Relaxed point defects in YAlSe3 (P21/c)

Each is one defect in a periodic cell, named by the atoms that it adds and removes. Nearby atoms may have rearranged, and its site needn't be the most stable one. Unless it was free, the lattice is the bulk crystal's, which may come from another functional.

Y in place of one Se atom (Al16Se47Y17, charge -2, atomic moments summing to 0.6 μB), relaxed in r2SCAN+rVV10:
80
Lattice="11.1963 0 7.2719 -1.9168 -11.6059 6.7264 1.9168 -11.6059 -6.7264" pbc="T T T"
Se 3.103 -13.32 -4.367
Se 5.538 -11.442 -2.594
Al 0.75 -8.209 -2.601
Y 3.404 -9.594 -1.851
Y 3.639 -6.191 -1.748
Y 3.743 -13.399 -1.575
Al 6.483 -9.781 -1.18
Se 2.1 -15.68 -0.971
Se 1.701 -11.705 -0.945
Se 2.055 -3.942 -0.916
Se 8.721 -9.978 -0.546
Se 7.983 -13.474 -0.383
Se 1.703 -7.869 -0.33
Se 1.802 -19.908 -0.178
Se 4.725 -17.579 0.794
Se 4.965 -9.676 0.759
Se 4.761 -5.824 0.86
Se 4.515 -13.412 1.137
Y 2.523 -22.367 1.395
Se 11.528 -11.312 1.45
Al 0.203 -7.563 1.485
Y 2.629 -11.224 1.624
Al 6.843 -13.495 1.745
Y 2.875 -15.758 1.756
Y 2.916 -4.008 1.795
Al 5.253 -7.693 2.143
Al 5.348 -19.332 2.205
Y 9.306 -9.755 2.215
Se 0.749 -17.364 2.346
Y 9.563 -16.759 2.325
Se 1.085 -13.53 2.398
Al 12.013 -13.398 2.369
Al 0.911 -19.791 2.513
Se 0.631 -5.495 2.512
Se 7.566 -7.551 2.752
Se 7.657 -19.119 2.862
Se 7.085 -15.506 3.01
Se 7.046 -3.935 3.043
Se 7.443 -11.67 3.071
Se 0.898 -9.196 3.087
Se 10.387 -14.098 3.998
Se 3.77 -11.543 4.218
Se 4.089 -19.419 4.307
Se 4.159 -7.712 4.294
Se 3.609 -15.61 4.457
Se 3.49 -4.11 4.539
Se 10.574 -17.747 4.78
Al -0.684 -9.796 4.825
Se 10.452 -6.124 4.761
Se 10.02 -9.754 4.923
Y 1.592 -6.593 4.975
Al 5.909 -15.477 5.108
Y 1.95 -13.394 5.1
Al 5.812 -3.909 5.11
Y 8.146 -7.66 5.508
Y 8.371 -19.221 5.643
Y 8.615 -12.236 5.628
Al 4.355 -9.729 5.559
Al 11.02 -15.663 5.723
Se -0.347 -11.939 5.703
Al 11.017 -4.009 5.71
Y 8.66 -0.736 5.695
Se 6.669 -9.963 6.171
Se 6.427 -17.375 6.361
Se 6.159 -13.522 6.442
Se 6.483 -5.673 6.498
Se 9.375 -15.012 7.328
Se 9.398 -3.338 7.354
Se 3.269 -9.77 7.704
Se 2.571 -13.301 7.854
Se 9.541 -11.351 8.161
Se 9.079 -7.584 8.209
Se 9.113 -19.193 8.287
Al 4.877 -13.532 8.496
Y 7.575 -16.895 8.872
Y 7.288 -9.839 8.916
Al 10.006 -13.459 9.042
Se 5.534 -11.757 9.883
Se 8.399 -14.152 10.686
Se 8.18 -9.867 11.58

Al in place of one Se atom (Al17Se47Y16, charge +1), loosely relaxed in r2SCAN+rVV10:
80
Lattice="11.1963 0 7.2719 -1.9168 -11.6059 6.7264 1.9168 -11.6059 -6.7264" pbc="T T T"
Se 3.073 -13.274 -4.341
Al 3.559 -9.335 -3.085
Se 5.199 -11.227 -2.612
Al 1.348 -9.676 -1.709
Y 3.754 -13.459 -1.539
Y 3.477 -6.33 -1.46
Al 6.294 -9.677 -1.116
Se 2.071 -15.702 -0.892
Se 2.06 -3.941 -0.933
Se 1.554 -11.889 -0.842
Se 8.595 -9.876 -0.57
Se 7.851 -13.409 -0.418
Se 1.883 -19.972 -0.293
Se 1.795 -8.171 0.098
Se 4.731 -17.532 0.728
Se 4.777 -5.8 0.941
Se 5.117 -9.684 0.953
Se 4.446 -13.349 1.179
Se 11.555 -11.284 1.398
Al 0.457 -19.676 1.592
Y 2.576 -10.917 1.604
Al 0.081 -7.514 1.617
Y 2.913 -15.769 1.824
Al 6.783 -13.483 1.765
Y 2.885 -3.949 1.791
Al 5.323 -19.306 2.093
Y 9.315 -9.832 2.216
Al 5.408 -7.663 2.211
Y 9.519 -16.687 2.347
Al 11.991 -13.382 2.333
Se 1.15 -13.476 2.363
Se 0.58 -5.396 2.484
Se 0.845 -17.535 2.578
Se 7.748 -7.504 2.785
Se 7.561 -19.095 2.897
Se 6.991 -15.522 3.012
Se 7.51 -11.719 3.129
Se 7.06 -3.918 3.054
Se 0.83 -9.121 3.226
Se 10.383 -14.099 3.981
Se 3.746 -19.453 4.107
Se 3.755 -11.466 4.147
Se 4.218 -7.654 4.29
Se 3.507 -4.074 4.509
Se 3.558 -15.746 4.564
Se 10.549 -17.737 4.796
Al -0.806 -9.9 4.773
Se 10.625 -6.122 4.819
Se 10.21 -9.781 4.911
Y 1.657 -6.491 4.881
Y 2.039 -13.409 5.052
Al 5.838 -3.892 5.135
Al 5.894 -15.502 5.162
Al 4.468 -9.693 5.493
Y 8.333 -7.551 5.546
Y 8.344 -19.199 5.623
Se -0.366 -12.045 5.6
Al 11.006 -15.646 5.719
Y 8.684 -12.272 5.699
Al 10.973 -3.997 5.705
Y 8.565 -0.734 5.678
Se 6.789 -9.896 6.089
Se 6.106 -13.468 6.394
Se 6.481 -17.349 6.494
Se 6.515 -5.668 6.499
Se 9.347 -3.29 7.33
Se 9.404 -14.94 7.353
Se 3.346 -9.76 7.632
Se 2.588 -13.296 7.836
Y 0.769 -10.954 7.887
Se 9.53 -11.273 8.23
Se 9.3 -19.281 8.3
Se 9.004 -7.566 8.292
Al 4.916 -13.523 8.491
Y 7.176 -9.841 8.881
Y 7.676 -16.763 9.059
Al 10.053 -13.386 9.081
Se 5.417 -11.726 9.903
Se 8.407 -14.108 10.675
Se 8.084 -9.873 11.569

Al in place of one Se atom (Al17Se47Y16, charge +3), loosely relaxed in r2SCAN+rVV10:
80
Lattice="11.1963 0 7.2719 -1.9168 -11.6059 6.7264 1.9168 -11.6059 -6.7264" pbc="T T T"
Se 3.121 -13.399 -4.389
Se 2.771 -9.132 -3.434
Se 5.669 -11.513 -2.582
Al 1.097 -9.864 -1.875
Y 3.564 -6.549 -1.795
Y 3.86 -13.389 -1.687
Al 6.384 -9.765 -1.243
Se 2.106 -15.633 -0.968
Se 1.535 -11.986 -0.98
Se 2.154 -4.073 -0.954
Se 8.641 -9.93 -0.489
Se 7.999 -13.438 -0.383
Se 1.851 -19.932 -0.062
Se 1.744 -8.338 -0.115
Se 4.723 -17.555 0.785
Se 4.724 -6.007 0.756
Se 5.064 -9.756 0.985
Se 4.479 -13.311 1.121
Y 2.614 -22.528 1.546
Se 11.58 -11.281 1.46
Y 2.296 -10.856 1.48
Al 0.252 -19.186 1.557
Al 0.18 -7.562 1.559
Y 2.936 -15.711 1.749
Al 6.897 -13.613 1.699
Y 3.016 -4.075 1.77
Y 9.502 -9.614 2.128
Al 5.359 -19.337 2.155
Y 9.629 -16.699 2.317
Al 5.362 -7.655 2.255
Se 1.21 -13.388 2.4
Al 12.02 -13.391 2.374
Se 0.674 -5.464 2.446
Se 0.654 -17.084 2.487
Al 5.716 -11.544 2.557
Se 7.691 -19.104 2.708
Se 7.69 -7.558 2.784
Se 6.981 -3.953 2.975
Se 7.084 -15.517 3.056
Se 0.854 -9.071 3.321
Se 10.332 -14.035 3.977
Se 3.809 -11.385 4.054
Se 4.234 -19.313 4.309
Se 4.234 -7.623 4.356
Se 3.572 -15.744 4.494
Se 3.524 -4.098 4.542
Se 10.554 -17.716 4.81
Se 10.574 -6.162 4.811
Se 9.977 -9.94 4.867
Al -0.795 -9.824 4.919
Y 1.625 -6.482 4.952
Y 1.993 -13.478 5.124
Al 5.86 -3.892 5.11
Al 5.874 -15.508 5.161
Y 8.223 -19.139 5.448
Al 4.484 -9.636 5.589
Y 8.268 -7.544 5.555
Al 11.017 -15.608 5.698
Y 8.672 -0.706 5.708
Se -0.242 -11.934 5.765
Al 11.054 -4.066 5.75
Y 8.755 -12.374 5.967
Se 6.813 -10.007 6.037
Se 6.094 -13.445 6.348
Se 6.506 -17.274 6.54
Se 6.525 -5.643 6.507
Se 9.448 -14.902 7.393
Se 9.426 -3.299 7.356
Se 3.297 -9.789 7.65
Se 2.597 -13.302 7.845
Se 9.172 -19.06 8.165
Se 9.678 -11.253 8.326
Se 9.092 -7.594 8.258
Al 4.91 -13.498 8.484
Y 7.285 -9.843 8.894
Y 7.643 -16.664 9.091
Al 10.107 -13.411 9.169
Se 5.571 -11.752 9.893
Se 8.459 -14.139 10.74
Se 8.115 -9.817 11.615

Al in place of one Se atom (Al17Se47Y16, charge +5), relaxed in r2SCAN+rVV10:
80
Lattice="11.1963 0 7.2719 -1.9168 -11.6059 6.7264 1.9168 -11.6059 -6.7264" pbc="T T T"
Se 3.069 -13.306 -4.227
Se 4.903 -10.82 -2.474
Y 4.268 -13.537 -1.606
Al 6.449 -9.443 -1.225
Se 2.269 -15.502 -1.045
Se 1.984 -3.984 -0.988
Al 3.335 -9.914 -0.853
Se 8.663 -9.925 -0.69
Se 7.74 -13.401 -0.616
Se 1.907 -11.798 -0.646
Se 1.578 -8.21 -0.563
Se 1.867 -20.05 -0.014
Al 0.026 -18.585 0.432
Se 4.786 -17.505 0.714
Se 4.486 -6.026 0.788
Se 5.063 -9.685 0.854
Se 4.524 -13.342 1.18
Se 11.559 -11.286 1.367
Al 0.274 -7.539 1.543
Y 2.966 -15.681 1.67
Al 6.868 -13.574 1.663
Y 2.822 -4.02 1.721
Y 2.798 -11.209 2.143
Y 9.254 -9.901 2.067
Al 5.403 -19.219 2.164
Se 0.667 -17.2 2.237
Y 9.648 -16.741 2.222
Al 12.009 -13.38 2.298
Al 5.313 -7.633 2.261
Se 1.184 -13.474 2.498
Se 0.541 -5.445 2.476
Se 7.651 -7.578 2.674
Se 7.751 -19.047 2.813
Se 6.986 -4.01 2.915
Se 7.116 -15.559 2.967
Se 7.394 -11.721 2.981
Se 0.92 -9.156 3.192
Se 10.404 -14.203 3.906
Se 4.131 -19.106 4.233
Se 4.166 -7.767 4.346
Se 3.592 -15.634 4.429
Se 3.59 -4.289 4.396
Se 3.91 -11.672 4.528
Se 10.476 -6.099 4.699
Y 1.708 -17.699 4.837
Se 9.988 -9.951 4.75
Al -0.734 -9.844 4.85
Y 1.638 -6.528 4.946
Al 5.894 -3.945 5.044
Al 5.937 -15.546 5.074
Y 1.962 -13.486 5.234
Se 10.896 -17.852 5.311
Y 8.222 -7.576 5.438
Y 8.478 -12.362 5.499
Y 8.332 -19.185 5.574
Al 10.908 -3.998 5.579
Y 8.612 -0.739 5.621
Al 11.167 -15.522 5.744
Se -0.351 -12.006 5.663
Al 4.444 -9.711 5.709
Se 6.769 -9.945 6.144
Se 6.476 -17.355 6.425
Se 6.132 -13.6 6.444
Se 6.516 -5.662 6.501
Al 11.338 -10.214 6.56
Se 9.464 -14.838 7.27
Se 9.349 -3.253 7.253
Se 3.257 -9.723 7.79
Se 2.534 -13.28 8.009
Y 0.702 -11.036 8.034
Se 9.705 -11.228 8.068
Se 9.184 -7.596 8.186
Se 9.054 -19.233 8.306
Al 4.911 -13.536 8.503
Y 7.637 -16.67 8.943
Y 7.289 -9.775 8.884
Al 10.155 -13.4 9.041
Se 5.556 -11.721 9.815
Se 8.418 -14.047 10.556
Se 8.175 -9.844 11.559

Al in place of one Se atom (Al17Se47Y16, charge -1), loosely relaxed in r2SCAN+rVV10:
80
Lattice="11.1963 0 7.2719 -1.9168 -11.6059 6.7264 1.9168 -11.6059 -6.7264" pbc="T T T"
Se 3.106 -13.431 -4.375
Al 3.194 -9.278 -3.436
Se 5.788 -11.658 -2.589
Al 1.378 -9.809 -1.757
Y 3.194 -6.423 -1.838
Y 3.811 -13.312 -1.635
Al 6.236 -9.84 -1.191
Se 2.119 -15.63 -0.993
Se 2.078 -3.936 -0.91
Se 1.503 -11.979 -0.771
Se 8.577 -9.856 -0.573
Se 8.022 -13.521 -0.3
Se 1.82 -19.805 -0.152
Se 1.77 -8.272 0.079
Se 4.681 -5.969 0.671
Se 4.667 -17.546 0.781
Se 5.139 -9.767 0.936
Se 4.482 -13.262 1.115
Y 2.741 -22.656 1.437
Se 11.549 -11.27 1.435
Y 2.555 -10.859 1.607
Al 0.101 -7.578 1.626
Al 0.335 -19.12 1.74
Y 2.938 -15.592 1.737
Al 6.787 -13.463 1.77
Y 2.976 -4.1 1.793
Al 5.217 -19.36 2.12
Al 5.372 -7.684 2.098
Y 9.299 -9.799 2.194
Y 9.501 -16.656 2.316
Al 12.023 -13.379 2.331
Se 0.553 -16.838 2.354
Se 1.145 -13.328 2.411
Se 0.612 -5.458 2.47
Se 7.701 -7.495 2.795
Se 7.489 -19.089 2.894
Se 6.98 -15.497 3.014
Se 7.036 -3.985 3.025
Se 7.512 -11.701 3.131
Se 0.792 -9.125 3.312
Se 10.38 -14.083 3.947
Se 3.557 -19.648 4.018
Se 3.771 -11.468 4.136
Se 4.188 -7.653 4.208
Se 3.511 -15.758 4.484
Se 3.508 -4.074 4.551
Se 10.503 -17.69 4.782
Se 10.191 -9.818 4.892
Y 1.609 -6.524 4.922
Se 10.667 -6.142 4.854
Al -0.82 -9.785 4.959
Al 5.818 -15.497 5.133
Y 2.02 -13.381 5.085
Al 5.836 -3.919 5.132
Al 4.467 -9.669 5.453
Y 8.372 -7.592 5.541
Y 8.284 -19.169 5.596
Al 11.036 -15.606 5.702
Y 8.684 -12.259 5.691
Se -0.322 -11.947 5.725
Al 11.019 -3.994 5.713
Y 8.611 -0.701 5.708
Se 6.781 -9.887 6.095
Se 6.092 -13.468 6.37
Se 6.451 -17.303 6.492
Se 6.529 -5.718 6.473
Se 9.403 -14.864 7.304
Se 9.397 -3.302 7.333
Se 3.343 -9.77 7.58
Se 2.633 -13.416 7.832
Se 9.483 -11.254 8.233
Se 9.181 -19.16 8.262
Se 9.003 -7.552 8.303
Al 4.942 -13.57 8.486
Y 7.159 -9.8 8.893
Y 7.704 -16.762 9.039
Al 10.059 -13.36 9.077
Se 5.534 -11.788 9.886
Se 8.423 -14.121 10.678
Se 8.089 -9.825 11.595

Al in place of one Se atom (Al17Se47Y16, charge -3), loosely relaxed in r2SCAN+rVV10:
80
Lattice="11.1963 0 7.2719 -1.9168 -11.6059 6.7264 1.9168 -11.6059 -6.7264" pbc="T T T"
Se 3.086 -13.432 -4.389
Al 3.479 -9.274 -3.147
Se 5.75 -11.51 -2.626
Al 1.351 -9.805 -2.066
Y 3.523 -6.595 -1.891
Y 3.827 -13.274 -1.653
Al 6.222 -9.673 -1.239
Se 2.12 -15.638 -1.023
Se 2.12 -4.054 -0.954
Se 1.497 -11.973 -0.864
Se 8.586 -9.93 -0.557
Se 7.99 -13.508 -0.336
Se 1.72 -19.905 -0.096
Se 1.758 -8.346 -0.06
Se 4.706 -5.95 0.74
Se 4.636 -17.56 0.789
Se 5.15 -9.75 0.935
Se 4.448 -13.288 1.109
Y 2.593 -22.549 1.416
Se 11.5 -11.284 1.446
Y 2.52 -10.838 1.495
Al 0.17 -7.608 1.524
Y 2.85 -15.64 1.731
Al 6.755 -13.48 1.74
Y 2.94 -4.102 1.768
Al 0.252 -19.406 2.051
Al 5.329 -7.698 2.146
Al 5.34 -19.304 2.184
Y 9.247 -9.782 2.187
Y 9.529 -16.695 2.314
Al 11.999 -13.382 2.336
Se 0.573 -16.997 2.374
Se 1.144 -13.333 2.391
Se 0.63 -5.51 2.479
Se 7.675 -19.066 2.783
Se 7.654 -7.484 2.797
Se 6.993 -15.505 3.001
Se 7.055 -3.944 3.023
Se 7.469 -11.727 3.113
Se 0.775 -9.14 3.274
Se 10.364 -14.104 3.949
Se 3.681 -11.44 4.128
Se 4.14 -7.658 4.257
Se 4.393 -19.154 4.39
Se 3.519 -15.689 4.473
Se 3.497 -4.062 4.529
Se 10.473 -17.708 4.807
Se 10.07 -9.85 4.893
Al -0.835 -9.802 4.931
Se 10.562 -6.132 4.865
Y 1.523 -6.609 4.971
Al 5.819 -15.462 5.114
Y 1.951 -13.376 5.104
Al 5.821 -3.909 5.104
Al 4.38 -9.684 5.506
Y 8.311 -7.613 5.533
Y 8.19 -19.18 5.592
Al 11.027 -15.624 5.708
Y 8.643 -12.256 5.668
Se -0.406 -11.985 5.686
Al 11.052 -4.012 5.716
Y 8.595 -0.69 5.704
Se 6.705 -9.901 6.118
Se 6.06 -13.431 6.357
Se 6.525 -17.187 6.531
Se 6.505 -5.695 6.464
Se 9.402 -14.867 7.31
Se 9.403 -3.304 7.324
Se 3.273 -9.727 7.641
Se 2.581 -13.367 7.853
Se 9.523 -11.267 8.205
Se 9.123 -19.173 8.252
Se 9.047 -7.557 8.267
Al 4.898 -13.544 8.473
Y 7.237 -9.812 8.889
Y 7.739 -16.767 9.068
Al 10.065 -13.37 9.074
Se 5.546 -11.768 9.858
Se 8.444 -14.126 10.685
Se 8.064 -9.822 11.597

Al in place of one Se atom (Al17Se47Y16, charge +2, atomic moments summing to 0.4 μB), relaxed in r2SCAN+rVV10:
80
Lattice="11.1963 0 7.2719 -1.9168 -11.6059 6.7264 1.9168 -11.6059 -6.7264" pbc="T T T"
Se 3.096 -13.398 -4.405
Se 2.747 -9.135 -3.441
Se 5.644 -11.507 -2.588
Al 1.104 -9.878 -1.854
Y 3.534 -6.537 -1.821
Y 3.853 -13.42 -1.696
Al 6.366 -9.753 -1.252
Se 2.089 -15.666 -1.003
Se 1.529 -12.002 -0.972
Se 2.18 -4.021 -0.998
Se 8.631 -9.942 -0.526
Se 7.965 -13.474 -0.372
Se 1.815 -19.927 -0.068
Se 1.793 -8.37 -0.095
Se 4.714 -5.988 0.729
Se 4.721 -17.55 0.767
Se 5.163 -9.769 0.984
Se 4.365 -13.329 1.053
Al 0.186 -19.208 1.544
Se 11.503 -11.287 1.473
Y 2.471 -10.941 1.472
Y 2.603 -22.515 1.554
Al 0.2 -7.613 1.562
Y 2.92 -15.696 1.714
Al 6.707 -13.519 1.666
Y 2.987 -4.071 1.732
Al 5.356 -19.328 2.14
Y 9.297 -9.741 2.184
Al 5.38 -7.643 2.214
Y 9.565 -16.689 2.326
Se 0.628 -17.097 2.443
Se 1.192 -13.38 2.427
Al 11.993 -13.392 2.371
Se 0.678 -5.5 2.427
Se 7.673 -19.09 2.762
Al 6.302 -11.201 2.786
Se 7.698 -7.472 2.801
Se 7.04 -15.449 3.017
Se 6.995 -3.951 2.985
Se 0.894 -9.133 3.309
Se 10.313 -14.038 3.986
Se 4.045 -11.422 3.989
Se 4.202 -19.313 4.277
Se 4.236 -7.639 4.318
Se 3.56 -15.748 4.475
Se 3.522 -4.126 4.5
Se 10.526 -17.715 4.815
Se 10.599 -6.154 4.842
Se 9.984 -9.925 4.899
Al -0.772 -9.84 4.91
Y 1.633 -6.509 4.935
Al 5.869 -15.513 5.124
Y 2.101 -13.405 5.106
Al 5.846 -3.909 5.111
Y 8.238 -19.164 5.514
Al 4.487 -9.65 5.558
Y 8.293 -7.542 5.57
Al 10.998 -15.61 5.702
Y 8.616 -0.726 5.714
Se -0.205 -11.938 5.771
Al 11.067 -4.047 5.76
Y 8.728 -12.348 5.966
Se 6.808 -9.97 6.115
Se 6.089 -13.464 6.354
Se 6.516 -17.265 6.524
Se 6.513 -5.671 6.503
Se 9.441 -14.893 7.403
Se 9.416 -3.318 7.363
Se 3.274 -9.774 7.616
Se 2.594 -13.302 7.856
Se 9.086 -19.164 8.244
Se 9.65 -11.256 8.329
Se 9.099 -7.587 8.279
Al 4.907 -13.504 8.489
Y 7.287 -9.821 8.934
Y 7.654 -16.686 9.096
Al 10.093 -13.4 9.183
Se 5.558 -11.745 9.882
Se 8.443 -14.134 10.749
Se 8.126 -9.841 11.641

Al in place of one Se atom (Al17Se47Y16, charge +4, atomic moments summing to 0.5 μB), loosely relaxed in r2SCAN+rVV10:
80
Lattice="11.1963 0 7.2719 -1.9168 -11.6059 6.7264 1.9168 -11.6059 -6.7264" pbc="T T T"
Se 3.08 -13.316 -4.221
Se 5.291 -11.102 -2.554
Y 3.521 -6.374 -1.832
Y 4.244 -13.567 -1.56
Al 3.562 -9.777 -1.313
Al 6.567 -9.526 -1.292
Se 2.049 -4.023 -1.055
Se 2.234 -15.486 -0.971
Se 2.035 -11.62 -0.902
Se 7.792 -13.432 -0.554
Al 0.191 -10.131 -0.65
Se 8.75 -9.945 -0.647
Se 1.556 -8.263 -0.025
Se 1.857 -20.111 0.132
Al 0.056 -18.597 0.518
Se 4.757 -17.512 0.699
Se 5.121 -9.672 0.711
Se 4.538 -5.963 0.767
Se 4.484 -13.285 1.208
Se 11.556 -11.315 1.411
Y 2.978 -15.675 1.738
Al 6.813 -13.543 1.681
Al 0.09 -7.473 1.719
Y 2.797 -4.017 1.679
Y 2.723 -10.87 1.911
Al 5.385 -19.245 2.124
Y 9.271 -9.904 2.118
Y 9.529 -16.696 2.18
Al 5.332 -7.649 2.16
Se 0.652 -17.161 2.29
Al 12.015 -13.418 2.322
Se 1.242 -13.324 2.319
Se 0.493 -5.353 2.541
Se 7.655 -7.578 2.7
Se 7.705 -19.052 2.838
Se 7.014 -3.983 2.927
Se 7.035 -15.541 2.971
Se 7.41 -11.714 3.013
Se 0.8 -9.092 3.353
Se 10.384 -14.22 3.923
Se 4.137 -19.193 4.193
Se 4.116 -7.782 4.216
Se 3.845 -11.571 4.296
Se 3.582 -4.281 4.359
Se 3.512 -15.756 4.497
Se 10.016 -9.905 4.803
Se 10.508 -6.134 4.758
Al -0.776 -9.865 4.982
Y 1.58 -6.525 4.959
Al 5.869 -3.936 5.032
Al 5.857 -15.563 5.084
Y 1.996 -13.452 5.073
Se 10.909 -17.88 5.401
Y 8.486 -12.342 5.534
Y 8.228 -7.584 5.466
Y 8.351 -19.186 5.592
Al 4.43 -9.712 5.596
Al 10.957 -4.019 5.608
Y 8.627 -0.759 5.647
Se -0.34 -12.049 5.705
Al 11.143 -15.536 5.773
Se 6.745 -9.94 6.146
Se 6.059 -13.546 6.349
Se 6.511 -17.339 6.443
Se 6.465 -5.691 6.462
Se 9.422 -14.84 7.281
Se 9.369 -3.285 7.263
Se 3.277 -9.728 7.698
Se 2.558 -13.337 7.865
Se 9.725 -11.217 8.08
Y 0.781 -11.109 8.064
Se 9.066 -19.243 8.336
Se 9.042 -7.536 8.273
Al 4.912 -13.539 8.457
Y 7.254 -9.783 8.901
Y 7.651 -16.703 8.994
Al 10.17 -13.402 9.041
Se 5.532 -11.751 9.829
Se 8.452 -14.07 10.58
Se 8.162 -9.865 11.582

Al in place of one Se atom (Al17Se47Y16, charge -2, atomic moments summing to 0.4 μB), relaxed in r2SCAN+rVV10:
80
Lattice="11.1963 0 7.2719 -1.9168 -11.6059 6.7264 1.9168 -11.6059 -6.7264" pbc="T T T"
Se 3.099 -13.426 -4.366
Al 3.109 -9.301 -3.383
Se 5.812 -11.593 -2.6
Al 1.252 -9.822 -1.852
Y 3.364 -6.553 -1.912
Y 3.834 -13.278 -1.645
Al 6.3 -9.76 -1.228
Se 2.131 -15.627 -1.01
Se 2.099 -4.015 -0.951
Se 1.499 -11.985 -0.816
Se 8.629 -9.916 -0.556
Se 8.023 -13.527 -0.306
Se 1.755 -19.796 -0.132
Se 1.773 -8.33 0.046
Se 4.673 -5.979 0.693
Se 4.67 -17.544 0.786
Se 5.151 -9.766 0.9
Se 4.468 -13.282 1.11
Y 2.696 -22.606 1.486
Se 11.531 -11.271 1.456
Y 2.544 -10.844 1.558
Al 0.138 -7.604 1.594
Y 2.908 -15.614 1.729
Al 0.282 -19.182 1.801
Al 6.773 -13.486 1.755
Y 2.959 -4.105 1.759
Al 5.347 -7.707 2.103
Al 5.315 -19.31 2.176
Y 9.272 -9.8 2.205
Y 9.529 -16.677 2.315
Al 12.018 -13.377 2.341
Se 0.546 -16.877 2.366
Se 1.15 -13.325 2.409
Se 0.619 -5.486 2.467
Se 7.637 -19.078 2.816
Se 7.667 -7.499 2.781
Se 6.992 -15.511 3.012
Se 7.031 -3.973 3.018
Se 7.483 -11.725 3.119
Se 0.799 -9.127 3.32
Se 10.375 -14.102 3.943
Se 3.725 -11.458 4.129
Se 4.168 -7.668 4.221
Se 4.112 -19.325 4.264
Se 3.506 -15.71 4.475
Se 3.497 -4.062 4.526
Se 10.494 -17.696 4.798
Se 10.572 -6.138 4.843
Se 10.05 -9.845 4.923
Y 1.591 -6.544 4.945
Al -0.816 -9.779 4.966
Al 5.808 -15.495 5.118
Y 1.976 -13.372 5.102
Al 5.822 -3.913 5.115
Al 4.404 -9.682 5.486
Y 8.29 -7.598 5.532
Y 8.253 -19.175 5.583
Al 11.044 -15.612 5.704
Y 8.636 -12.282 5.685
Al 11.037 -4.015 5.706
Y 8.617 -0.701 5.711
Se -0.343 -11.934 5.756
Se 6.716 -9.91 6.126
Se 6.056 -13.465 6.361
Se 6.483 -17.261 6.502
Se 6.494 -5.699 6.478
Se 9.405 -14.859 7.298
Se 9.416 -3.293 7.324
Se 3.285 -9.721 7.616
Se 2.607 -13.398 7.846
Se 9.519 -11.266 8.217
Se 9.147 -19.164 8.256
Se 9.039 -7.558 8.271
Al 4.912 -13.559 8.483
Y 7.226 -9.818 8.895
Y 7.707 -16.752 9.049
Al 10.073 -13.368 9.074
Se 5.554 -11.782 9.867
Se 8.442 -14.124 10.677
Se 8.097 -9.833 11.6
